Relaxed structures from a DFT study of these cases:
- an O vacancy with added H near the interface of amorphous HfO2 on amorphous In3GaZn2O8
- an O vacancy near the interface of amorphous HfO2 on amorphous In3GaZn2O8

They can include metastable forms and reference structures, such as a clean host or a free molecule. Learned potentials proposed many of the starting structures, and made any amorphous part.

A periodic cell (Ga10HHf40In30O159Zn20, charge +3), relaxed in r2SCAN:
260
Lattice="11 0 0 0 11 0 0 0 26.6804" pbc="T T T"
In 1.683 9.19 0.188
H 10.935 0.204 0.291
O 4.371 5.663 0.281
O 4.365 0.121 0.621
O 3.424 8.213 0.636
Ga 0.908 4.129 0.757
In 9.504 2.199 1.029
O 10.53 5.444 0.97
Zn 4.869 1.92 1.121
O 0.298 7.858 1.117
O 7.528 10.089 1.136
O 7 5.266 1.417
Zn 6.784 7.274 1.463
O 8.73 7.455 1.538
O 0.562 10.46 1.502
In 9.565 9.496 1.699
In 4.621 9.523 1.937
O 0.474 2.748 1.982
O 1.951 5.095 1.995
In 3.648 6.476 2.034
O 9.2 0.584 2.433
In 1.644 1.041 2.399
O 6.375 2.262 2.44
In 8.848 5.409 2.375
Ga 0.703 6.495 2.371
Zn 7.171 0.42 2.472
O 3.439 2.174 2.528
Zn 5.901 4.115 2.455
O 5.301 7.658 2.732
O 9.033 3.348 2.813
O 2.886 10.393 3.038
O 2.107 7.378 3.201
Zn 3.027 3.854 3.394
O 4.602 5.052 3.452
O 5.652 10.651 3.48
O 10.488 6.033 3.68
O 10.274 9.208 3.804
Zn 4.166 0.832 3.869
In 1.468 9.149 3.895
Zn 7.654 2.541 3.988
In 10.935 3.569 4.034
O 0.609 1.356 4.287
O 7.862 5.713 4.264
In 9.848 0.215 4.532
In 5.717 6.639 4.668
In 9.187 7.478 4.678
O 7.234 8.202 4.723
O 1.811 4.024 4.832
O 7.873 0.722 4.87
In 6.549 9.978 5.353
O 3.414 1.349 5.5
O 7.002 3.156 5.697
O 9.726 3.711 5.66
O 3.791 6.962 5.668
Ga 8.03 4.725 5.889
O 1.796 9.245 5.895
In 1.479 1.213 6.29
In 2.577 5.323 6.287
O 4.683 9.754 6.343
O 6.279 5.591 6.37
O 10.61 0.085 6.503
O 9.818 8.019 6.551
Ga 3.349 8.472 6.624
Ga 4.191 0.452 6.944
Zn 5.455 3.637 6.904
In 7.565 1.476 6.995
Zn 0.244 9.209 7.059
O 7.436 10.398 7.189
O 5.507 1.612 7.406
O 3.79 4.278 7.537
O 8.784 5.366 7.469
O 0.957 5.608 7.485
In 10.542 4.036 7.695
O 2.665 0.33 7.923
O 0.814 2.313 7.95
Ga 9.104 7.105 7.956
O 9.052 2.37 8.066
Zn 6.326 6.101 8.201
O 2.875 8.097 8.354
In 10.263 0.622 8.579
O 7.495 7.607 8.742
O 6.313 4.108 8.788
O 0.468 9.816 8.891
Zn 1.44 6.756 9.021
In 6.993 9.71 9.095
O 10.384 7.074 9.282
Zn 5.391 1.338 9.444
Zn 2.091 1.982 9.399
In 4.301 4.48 9.602
In 2.607 9.828 9.56
O 4.94 10.408 9.585
O 7.267 1.236 9.659
O 9.023 10.064 9.723
In 7.998 3.406 9.756
O 10.034 4.278 9.805
O 3.962 2.462 9.897
O 5.269 6.437 9.852
O 2.633 5.677 10.249
Ga 10.482 8.836 10.282
O 10.409 1.233 10.529
O 1.306 8.052 10.721
O 2.302 0.486 10.771
Ga 9.794 5.947 10.785
In 7.001 7.099 11.027
In 3.755 7.23 11.101
In 8.488 0.6 11.236
O 1.642 2.985 11.209
O 7.997 5.292 11.157
O 6.62 9.122 11.161
O 9.154 7.695 11.344
In 10.593 3.063 11.597
O 3.52 9.181 11.618
Ga 5.129 10.148 11.571
Zn 0.738 0.411 11.847
O 8.48 2.718 11.757
In 3.566 1.934 11.953
O 4.062 4.097 12.081
In 2.034 4.815 12.114
O 10.795 9.724 12.098
O 5.444 0.902 12.226
O 10.87 5.273 12.179
O 5.386 6.794 12.554
In 1.355 8.389 12.803
Zn 8.066 4.25 12.885
O 8.052 10.717 13.018
In 9.132 8.825 13.12
O 10.832 1.538 13.166
Ga 5.004 5.118 13.247
O 2.591 6.62 13.206
O 2.647 1.021 13.619
O 5.207 9.863 13.682
O 6.417 4.106 13.778
O 10.72 7.543 13.892
O 1.24 3.957 13.965
Zn 5.873 8.06 14.012
O 7.725 7.704 14.059
Hf 6.394 0.396 14.209
O 9.212 4.631 14.395
Hf 10.995 5.625 14.363
Zn 3.398 10.378 14.378
Zn 9.809 0.733 14.669
Hf 1.202 2.062 14.687
O 2.247 8.791 14.718
O 4.359 5.292 15.001
O 5.234 1.926 15.072
Hf 3.185 6.982 15.319
O 8.14 0.327 15.396
O 0.54 10.994 15.398
Zn 8.305 6.707 15.537
O 10.428 2.427 15.676
Hf 5.86 3.879 15.735
O 4.921 7.992 15.709
O 1.52 5.93 15.815
O 2.497 2.374 16.24
O 5.881 10.74 16.186
O 7.529 2.75 16.338
O 10.025 5.948 16.264
Hf 9.253 3.877 16.388
O 7.043 5.386 16.38
O 3.178 10.677 16.381
Hf 1.364 9.745 16.652
Hf 4.383 1.21 16.804
O 7.686 7.915 17.043
Hf 5.896 8.931 17.248
Hf 7.872 0.873 17.292
O 2.574 7.787 17.3
O 10.874 8.254 17.321
O 4.729 3.406 17.361
O 0.165 4.08 17.585
Hf 0.66 6.367 17.617
O 9.615 10.643 17.665
Hf 2.016 3.251 17.935
O 8.672 4.582 18.224
O 5.984 1.252 18.271
Hf 9.126 8.765 18.294
O 9.233 1.989 18.355
Hf 7.113 5.96 18.351
O 5.353 7.261 18.371
O 7.329 10.039 18.479
O 1.39 10.576 18.532
O 3.394 1.834 18.677
O 2.241 5.143 18.689
O 4.694 9.745 18.78
O 0.867 2.057 19.123
Hf 3.57 8.021 19.148
Hf 10.492 0.473 19.324
Hf 5.244 2.941 19.38
Hf 10.097 3.621 19.404
O 8.394 7.134 19.44
O 6.157 4.689 19.472
O 10.727 5.84 19.495
O 1.526 7.672 19.718
O 10.175 9.318 19.948
Hf 2.625 0.514 20.054
Hf 6.255 10.947 20.102
O 6.825 2.143 20.463
Hf 1.591 5.732 20.592
O 3.731 6.588 20.58
O 4.577 0.989 20.739
O 9.86 1.942 20.802
O 8.793 4.456 20.762
O 2.991 9.548 20.76
O 0.756 0.077 21.029
O 0.585 3.968 20.982
O 8.034 10.784 21.001
O 4.315 3.64 21.084
Hf 9.379 6.337 21.098
Hf 0.82 8.981 21.168
O 2.36 1.854 21.645
O 5.89 9.555 21.677
Hf 7.513 3.367 21.83
O 0.192 6.967 21.878
Hf 0.42 2.139 22.018
O 7.997 7.542 21.984
Hf 4.455 5.461 22.117
O 6.493 5.055 22.37
Hf 7.95 9.48 22.446
O 2.356 5.609 22.477
Hf 4.125 2.141 22.603
Hf 4.088 9.146 22.628
O 10.06 9.332 22.769
O 2.041 8.566 22.871
O 9.05 5.47 23.068
O 4.14 0.085 23.188
O 6.185 2.204 23.161
O 4.866 7.249 23.21
O 8.706 2.801 23.416
O 4.129 4.038 23.574
O 0.352 0.748 23.686
Hf 7.337 6.431 23.701
O 0.422 3.28 23.754
Hf 1.408 6.838 23.767
O 7.218 8.428 24.221
O 8.421 10.87 24.242
Hf 10.449 10.139 24.503
Hf 7.401 1.663 24.604
O 3.166 1.942 24.567
Hf 9.745 4.232 24.59
O 4.017 9.149 24.783
O 0.021 5.869 24.932
O 5.891 5.708 25.006
O 2.867 6.252 25.005
Hf 1.127 1.93 25.199
O 0.533 8.419 25.166
Hf 3.959 0.127 25.258
O 6.125 0.255 25.356
Hf 3.874 4.222 25.544
O 8.498 5.845 25.52
Hf 4.567 7.267 25.499
O 1.965 0.009 25.799
Hf 7.248 9.625 25.879
O 8.149 2.923 26.027
O 9.275 9.051 26.057
O 10.46 0.704 26.231
O 10.709 3.234 26.188
O 5.33 3.07 26.302
Zn 6.847 4.527 26.316
Hf 10.051 7.071 26.305
O 2.222 3.425 26.352
O 6.008 8.24 26.648

A periodic cell (Ga10HHf40In30O159Zn20, charge +3), relaxed in r2SCAN:
260
Lattice="11 0 0 0 11 0 0 0 26.6804" pbc="T T T"
O 7.923 2.221 0.057
In 1.77 9.239 0.121
O 4.543 5.508 0.272
H 7.562 3.039 0.479
O 4.066 0.234 0.643
O 3.553 8.253 0.561
Ga 0.94 4.147 0.677
O 10.587 5.495 0.928
Zn 4.945 1.915 1.065
In 9.774 1.93 1.07
O 0.403 7.863 1.088
O 7.308 4.667 1.24
O 6.823 9.883 1.275
In 9.957 9.42 1.74
O 8.822 7.478 1.763
O 0.921 10.314 1.774
O 0.646 2.702 1.889
O 2.038 5.12 1.893
In 3.766 6.526 1.916
In 4.659 9.681 1.968
In 8.931 5.295 2.339
Zn 7.096 8.129 2.267
O 9.192 0.284 2.361
In 1.899 1.053 2.378
Zn 5.963 4.095 2.425
Ga 0.807 6.487 2.354
Zn 7.217 0.388 2.469
O 3.585 2.306 2.514
O 6.316 2.187 2.563
O 5.265 7.755 2.812
O 9.21 3.188 2.854
O 2.225 7.388 3.136
O 3.132 10.51 3.248
Zn 3.063 3.976 3.315
O 4.702 5.103 3.379
O 10.604 5.933 3.641
O 5.765 10.713 3.628
Zn 4.418 1.07 3.906
O 10.462 9.146 3.872
In 1.673 9.189 3.867
Zn 7.747 2.509 3.983
In 0.012 3.528 4.045
O 0.687 1.356 4.248
O 7.94 5.689 4.208
O 7.386 8.271 4.388
In 9.974 0.143 4.531
In 5.711 6.618 4.644
In 9.329 7.413 4.607
O 1.893 4.019 4.802
O 8.041 0.73 4.885
In 6.658 9.93 5.364
O 3.528 1.419 5.528
O 7.057 3.153 5.684
O 9.799 3.748 5.677
O 3.85 6.918 5.727
Ga 8.093 4.725 5.862
O 1.879 9.118 5.913
In 1.574 1.268 6.264
In 2.625 5.283 6.298
O 6.374 5.637 6.32
O 4.788 9.69 6.395
O 10.735 0.085 6.503
O 9.819 8.023 6.507
Ga 3.433 8.432 6.689
Ga 4.274 0.413 6.914
Zn 5.51 3.572 6.891
In 7.657 1.454 6.96
Zn 0.292 9.189 7.012
O 7.544 10.361 7.173
O 5.604 1.558 7.399
O 3.868 4.251 7.525
O 8.802 5.372 7.472
O 0.998 5.611 7.47
In 10.573 4.042 7.701
O 2.727 0.313 7.865
O 0.883 2.339 7.934
Ga 9.125 7.123 7.931
O 9.116 2.343 8.066
Zn 6.434 6.061 8.174
O 3.009 8.082 8.47
In 10.347 0.611 8.578
O 7.528 7.631 8.722
O 6.373 4.068 8.752
O 0.528 9.78 8.87
Zn 1.425 6.735 9.018
In 7.049 9.729 9.097
O 10.403 7.078 9.257
Zn 5.439 1.337 9.44
Zn 2.102 2.057 9.424
In 2.64 9.921 9.521
In 4.371 4.455 9.598
O 4.97 10.409 9.576
O 7.313 1.196 9.665
In 8.051 3.381 9.741
O 9.086 10.071 9.718
O 10.065 4.277 9.8
O 5.355 6.395 9.79
O 4 2.45 9.892
O 2.685 5.665 10.199
Ga 10.52 8.827 10.277
O 10.464 1.256 10.525
In 3.778 7.356 10.74
O 1.325 7.988 10.729
O 2.311 0.528 10.765
Ga 9.806 5.952 10.764
O 8.008 5.3 11.124
In 7.012 7.108 11.061
In 8.559 0.605 11.243
O 1.663 3.019 11.197
O 6.638 9.13 11.15
O 9.175 7.702 11.323
In 10.626 3.078 11.643
O 3.533 9.19 11.59
Ga 5.15 10.163 11.568
O 8.512 2.726 11.747
Zn 0.765 0.414 11.874
In 3.582 1.955 11.967
O 4.072 4.103 12.054
In 2.061 4.856 12.081
O 10.825 9.718 12.073
O 5.45 0.916 12.22
O 10.89 5.297 12.151
O 5.263 6.843 12.47
In 1.367 8.369 12.798
Zn 8.086 4.276 12.854
O 8.064 10.733 13.018
In 9.126 8.832 13.104
O 10.804 1.51 13.184
Ga 5.008 5.164 13.189
O 2.332 6.525 13.381
O 2.616 1.039 13.611
O 6.421 4.144 13.712
O 5.226 9.892 13.681
O 1.2 3.916 13.924
O 7.669 7.649 13.929
O 10.686 7.591 13.913
Zn 5.815 8.052 13.968
Hf 6.409 0.412 14.222
O 9.246 4.673 14.341
Hf 0.054 5.665 14.332
Zn 3.402 10.394 14.349
Zn 9.806 0.706 14.714
Hf 1.172 2.059 14.71
O 2.261 8.791 14.712
O 5.19 1.946 15.023
O 4.358 5.299 14.952
Hf 3.146 6.941 15.334
O 8.159 0.217 15.437
O 0.535 0.018 15.465
Zn 8.275 6.745 15.47
O 10.362 2.434 15.697
Hf 5.847 3.885 15.67
O 4.881 8.01 15.671
O 1.498 5.852 15.87
O 9.998 5.988 16.238
O 5.881 10.823 16.207
O 2.395 2.412 16.314
O 7.526 2.72 16.268
Hf 9.197 3.938 16.317
O 7.028 5.4 16.31
O 3.208 10.713 16.311
Hf 1.422 9.716 16.643
Hf 4.341 1.281 16.794
O 7.647 7.967 16.968
Hf 5.849 8.963 17.218
Hf 7.803 0.868 17.299
O 4.799 3.39 17.315
O 2.523 7.754 17.276
O 10.84 8.288 17.305
O 10.966 4.042 17.632
Hf 0.587 6.378 17.603
O 9.579 10.72 17.91
Hf 1.753 3.148 18.038
O 8.532 4.572 18.175
O 5.936 1.284 18.294
Hf 6.996 5.994 18.299
O 5.271 7.329 18.317
Hf 9.093 8.766 18.256
O 7.274 10.044 18.461
O 1.763 10.294 18.529
O 3.298 1.888 18.686
O 8.918 1.958 18.667
O 2.103 5.048 18.689
O 4.708 9.798 18.816
Hf 3.463 8.138 19.128
O 0.618 1.947 19.282
Hf 5.186 3.003 19.366
Hf 9.881 3.647 19.421
O 5.966 4.812 19.444
O 8.275 7.156 19.375
O 10.636 5.903 19.462
O 1.458 7.688 19.726
Hf 9.873 0.421 19.813
Hf 2.503 0.494 19.99
O 10.038 9.168 20.04
Hf 6.166 10.976 20.067
O 6.712 2.228 20.548
O 3.673 6.633 20.49
Hf 1.543 5.76 20.562
O 4.496 0.974 20.689
O 8.61 4.564 20.719
O 2.949 9.568 20.814
O 0.47 4.031 20.944
O 8.124 10.857 20.902
O 0.568 0.062 20.998
O 4.143 3.654 21.002
Hf 9.32 6.411 21.023
O 9.544 2.151 21.178
Hf 0.75 8.98 21.208
O 2.297 1.811 21.638
O 5.932 9.66 21.679
O 0.151 6.989 21.899
Hf 0.411 2.236 21.986
Hf 7.618 3.265 21.95
Hf 4.475 5.454 21.969
O 7.969 7.61 21.968
O 6.49 4.997 22.314
O 2.362 5.645 22.43
Hf 4.09 2.137 22.528
Hf 7.965 9.545 22.494
Hf 4.086 9.184 22.585
O 10.001 9.438 22.819
O 2.024 8.595 22.894
O 9.039 5.476 23.002
O 4.854 7.267 23.106
O 4.112 0.1 23.153
O 6.132 2.115 23.159
O 4.127 4.058 23.475
O 0.269 0.842 23.633
Hf 7.3 6.424 23.603
O 0.386 3.363 23.693
Hf 1.447 6.863 23.728
O 8.432 2.967 23.919
O 7.188 8.448 24.173
O 8.312 10.889 24.354
O 3.102 1.964 24.472
Hf 9.832 4.357 24.527
Hf 10.356 10.318 24.628
O 4.034 9.161 24.741
Hf 7.054 1.711 24.874
O 5.823 5.677 24.856
O 0.066 5.96 24.931
O 2.886 6.254 25.018
Hf 3.907 0.194 25.206
Hf 1.044 1.919 25.189
O 0.427 8.5 25.194
O 6.014 0.049 25.436
Hf 4 4.14 25.439
Hf 4.549 7.303 25.386
O 8.507 6.036 25.469
O 1.937 10.965 25.635
Hf 7.201 9.478 25.925
O 5.371 2.687 25.954
O 10.571 0.71 26.181
O 10.602 3.294 26.157
O 2.221 3.493 26.208
Hf 10.104 7.132 26.288
O 9.207 9.133 26.294
O 6.223 7.812 26.548
Zn 6.74 5.858 26.604

A periodic cell (Ga10HHf40In30O159Zn20, charge +3), relaxed in HSE06:
260
Lattice="11 0 0 0 11 0 0 0 26.6804" pbc="T T T"
O 7.944 2.136 0.072
In 1.77 9.23 0.138
O 4.498 5.532 0.237
O 3.565 8.253 0.539
O 4.058 0.222 0.623
Ga 0.936 4.15 0.681
H 7.34 2.371 0.816
O 10.585 5.494 0.938
Zn 4.886 1.906 1.073
In 9.803 1.933 1.051
O 0.417 7.863 1.076
O 6.798 9.88 1.209
O 7.117 5.337 1.585
O 8.867 7.542 1.703
In 9.924 9.422 1.744
Zn 6.964 7.779 1.778
O 0.905 10.304 1.789
O 0.663 2.685 1.881
O 2.041 5.127 1.882
In 3.78 6.53 1.926
In 4.699 9.687 1.961
O 9.201 0.304 2.342
O 6.498 2.29 2.281
In 1.884 1.048 2.393
In 8.979 5.348 2.395
Ga 0.817 6.492 2.353
Zn 7.232 0.326 2.455
Zn 5.967 4.13 2.464
O 3.606 2.269 2.579
O 9.234 3.245 2.813
O 5.291 7.771 2.768
O 2.233 7.415 3.1
O 3.122 10.482 3.207
Zn 3.068 3.981 3.311
O 4.677 5.13 3.405
O 10.61 6.015 3.649
O 5.759 10.789 3.614
In 1.626 9.191 3.81
Zn 7.786 2.511 3.935
O 10.41 9.162 3.873
Zn 4.29 0.963 4.001
In 0.024 3.518 4.069
O 0.682 1.348 4.26
O 8.011 5.711 4.28
In 9.968 0.148 4.53
In 9.269 7.457 4.645
O 7.292 8.205 4.639
In 5.736 6.658 4.662
O 8.04 0.736 4.844
O 1.878 4.095 4.769
In 6.616 9.954 5.367
O 3.465 1.393 5.614
O 7.061 3.153 5.621
O 9.807 3.711 5.678
O 3.832 6.962 5.69
O 1.852 9.245 5.841
Ga 8.1 4.715 5.876
In 1.538 1.146 6.316
In 2.62 5.321 6.283
O 6.34 5.59 6.325
O 4.753 9.745 6.38
O 10.682 0.068 6.505
O 9.855 7.979 6.534
Ga 3.384 8.489 6.617
In 7.642 1.486 6.914
Zn 5.518 3.626 6.892
Ga 4.266 0.432 7.013
Zn 0.296 9.179 7.014
O 7.508 10.416 7.165
O 5.601 1.609 7.391
O 3.861 4.309 7.515
O 8.816 5.336 7.478
O 1.011 5.562 7.49
In 10.59 4.007 7.698
O 0.858 2.28 7.944
Ga 9.146 7.076 7.94
O 2.72 0.282 7.953
O 9.096 2.336 8.042
Zn 6.37 6.084 8.171
O 2.876 8.108 8.338
In 10.294 0.606 8.579
O 7.532 7.608 8.706
O 6.353 4.107 8.78
O 0.471 9.792 8.87
Zn 1.473 6.743 9.01
In 7.054 9.709 9.068
O 10.418 7.06 9.275
Zn 5.464 1.384 9.445
Zn 2.123 1.962 9.408
O 5.059 10.442 9.533
In 4.327 4.482 9.573
In 2.589 9.805 9.574
O 7.328 1.296 9.702
In 8.044 3.399 9.729
O 9.046 10.083 9.724
O 10.059 4.261 9.792
O 5.29 6.429 9.825
O 3.994 2.472 9.892
O 2.668 5.678 10.255
Ga 10.496 8.831 10.271
O 10.444 1.227 10.526
O 1.331 8.075 10.728
O 2.326 0.47 10.782
Ga 9.812 5.937 10.763
In 7.012 7.094 10.985
O 8.017 5.306 11.121
In 3.787 7.222 11.084
O 6.665 9.108 11.142
In 8.531 0.626 11.244
O 1.659 2.982 11.203
O 9.174 7.694 11.312
O 3.605 9.178 11.529
Ga 5.188 10.165 11.502
In 10.626 3.054 11.594
O 8.538 2.743 11.745
Zn 0.755 0.407 11.865
In 3.579 1.933 11.948
O 4.057 4.086 12.084
In 2.05 4.804 12.109
O 10.798 9.715 12.094
O 5.441 0.897 12.21
O 10.893 5.276 12.152
O 5.394 6.779 12.526
Zn 8.052 4.257 12.845
In 1.314 8.345 12.803
O 8.058 10.744 13.008
In 9.108 8.833 13.071
O 10.827 1.526 13.184
Ga 5.008 5.113 13.227
O 2.587 6.613 13.193
O 2.634 1.058 13.614
O 6.409 4.081 13.738
O 5.229 9.887 13.685
O 1.215 3.949 13.945
O 10.684 7.534 13.867
O 7.714 7.737 14.029
Zn 5.857 8.068 13.98
Hf 6.405 0.399 14.214
Hf 10.975 5.616 14.326
Zn 3.4 10.39 14.327
O 9.186 4.663 14.361
Zn 9.812 0.731 14.716
Hf 1.183 2.057 14.703
O 2.239 8.785 14.683
O 5.195 1.922 15.045
O 4.359 5.287 14.977
Hf 3.169 6.962 15.3
O 8.156 0.244 15.426
O 0.546 0.033 15.473
Zn 8.268 6.741 15.512
O 10.372 2.461 15.681
Hf 5.845 3.861 15.696
O 4.888 8.005 15.675
O 1.475 5.927 15.782
O 9.992 5.961 16.242
O 5.897 10.808 16.22
O 2.388 2.393 16.325
O 7.518 2.712 16.302
Hf 9.18 3.925 16.341
O 7.026 5.38 16.331
O 3.214 10.69 16.297
Hf 1.428 9.716 16.642
Hf 4.341 1.257 16.802
O 7.642 7.943 17.015
Hf 5.852 8.956 17.233
Hf 7.798 0.848 17.298
O 4.785 3.354 17.321
O 2.53 7.749 17.259
O 10.841 8.271 17.306
O 10.972 4.037 17.633
Hf 0.599 6.36 17.573
O 9.569 10.703 17.909
Hf 1.753 3.132 18.041
O 8.543 4.573 18.192
O 5.933 1.263 18.302
Hf 6.999 5.99 18.312
O 5.272 7.32 18.325
Hf 9.102 8.752 18.273
O 7.274 10.032 18.47
O 1.772 10.289 18.523
O 3.294 1.874 18.693
O 8.932 1.948 18.655
O 2.097 5.05 18.657
O 4.71 9.782 18.816
Hf 3.463 8.123 19.121
O 0.611 1.935 19.277
Hf 5.187 2.981 19.367
Hf 9.89 3.639 19.425
O 5.97 4.784 19.424
O 8.284 7.145 19.391
O 10.647 5.905 19.458
O 1.468 7.686 19.725
Hf 9.886 0.422 19.802
Hf 2.51 0.478 19.995
O 10.05 9.169 20.043
Hf 6.175 10.969 20.072
O 6.717 2.211 20.546
Hf 1.544 5.758 20.545
O 3.667 6.61 20.48
O 4.498 0.965 20.689
O 8.63 4.552 20.733
O 2.958 9.552 20.81
O 0.483 4.019 20.925
O 8.134 10.852 20.895
O 0.582 0.053 20.989
O 4.154 3.639 21.002
Hf 9.331 6.404 21.022
O 9.556 2.142 21.172
Hf 0.762 8.974 21.209
O 2.299 1.806 21.631
O 5.948 9.664 21.686
Hf 7.609 3.261 21.945
O 0.162 6.984 21.89
Hf 0.415 2.23 21.985
Hf 4.461 5.441 21.97
O 7.981 7.612 21.959
O 6.487 4.994 22.294
O 2.355 5.64 22.415
Hf 4.089 2.121 22.524
Hf 7.99 9.55 22.489
Hf 4.106 9.163 22.578
O 10.021 9.434 22.822
O 2.041 8.577 22.887
O 9.033 5.495 23.003
O 4.089 0.081 23.143
O 6.124 2.125 23.145
O 4.9 7.247 23.084
O 4.107 4.04 23.463
O 0.278 0.842 23.626
Hf 7.284 6.434 23.564
O 0.379 3.356 23.691
Hf 1.442 6.857 23.72
O 8.407 2.993 23.932
O 7.206 8.449 24.156
O 8.316 10.874 24.347
O 3.12 1.949 24.493
Hf 9.828 4.376 24.53
Hf 10.377 10.309 24.631
O 4.068 9.133 24.721
O 5.816 5.648 24.832
Hf 7.014 1.766 24.885
O 0.064 5.966 24.938
O 2.903 6.237 24.972
Hf 3.889 0.152 25.192
Hf 1.042 1.92 25.179
O 0.435 8.491 25.198
O 5.999 0.087 25.394
Hf 3.967 4.145 25.421
Hf 4.556 7.282 25.411
O 8.518 5.975 25.477
O 1.923 10.925 25.616
Hf 7.22 9.531 25.87
O 5.399 2.75 25.976
O 10.596 0.722 26.168
O 10.601 3.299 26.154
O 2.21 3.487 26.209
Hf 10.101 7.146 26.306
O 9.219 9.153 26.261
Zn 6.775 5.667 26.487
O 6.278 7.796 26.5
